Relaxed structures from a DFT study of gaseous RuBr2(CO)4; name: dibromotetracarbonylruthenium

They can include metastable forms and fragments. An ion may have rearranged or come apart. Learned potentials proposed many of the starting structures.

The neutral form of RuBr2(CO)4 (2 Br, 4 C, 4 O and 1 Ru atoms, singlet), relaxed in ωB97X-D3(BJ):
11
pbc="F F F"
Ru -0.126 -0.056 -0.081
Br -2.218 0.991 -1.007
Br -0.777 -2.326 -0.949
C 0.301 1.708 0.543
O 0.536 2.753 0.902
C 1.444 -0.927 0.595
O 2.362 -1.457 0.987
C 0.63 0.236 -1.884
O 1.005 0.376 -2.933
C -1.238 -0.509 1.489
O -1.919 -0.79 2.337

The cation of RuBr2(CO)4 (2 Br, 4 C, 4 O and 1 Ru atoms, charge +1, doublet), relaxed in ωB97X-D3(BJ):
11
pbc="F F F"
Ru -0.143 -0.063 -0.093
Br -2.343 0.484 -1.179
Br -1.225 -2.071 -1.149
C 0.332 1.691 0.568
O 0.585 2.72 0.941
C 1.46 -0.888 0.603
O 2.383 -1.392 0.997
C 0.721 0.291 -1.862
O 1.174 0.472 -2.869
C -1.17 -0.493 1.568
O -1.774 -0.749 2.474

The anion of RuBr2(CO)4 (2 Br, 4 C, 4 O and 1 Ru atoms, charge -1, doublet), relaxed in ωB97X-D3(BJ):
11
pbc="F F F"
Ru -0.217 -0.119 0.243
Br -1.996 0.762 -1.356
Br 0 -2.3 -1.061
C -0.091 1.644 0.849
O -0.033 2.718 1.243
C 1.382 -0.62 1.073
O 2.345 -0.938 1.604
C 1.188 0.491 -2.91
O 0.794 0.14 -3.905
C -1.394 -0.747 1.641
O -1.978 -1.032 2.581
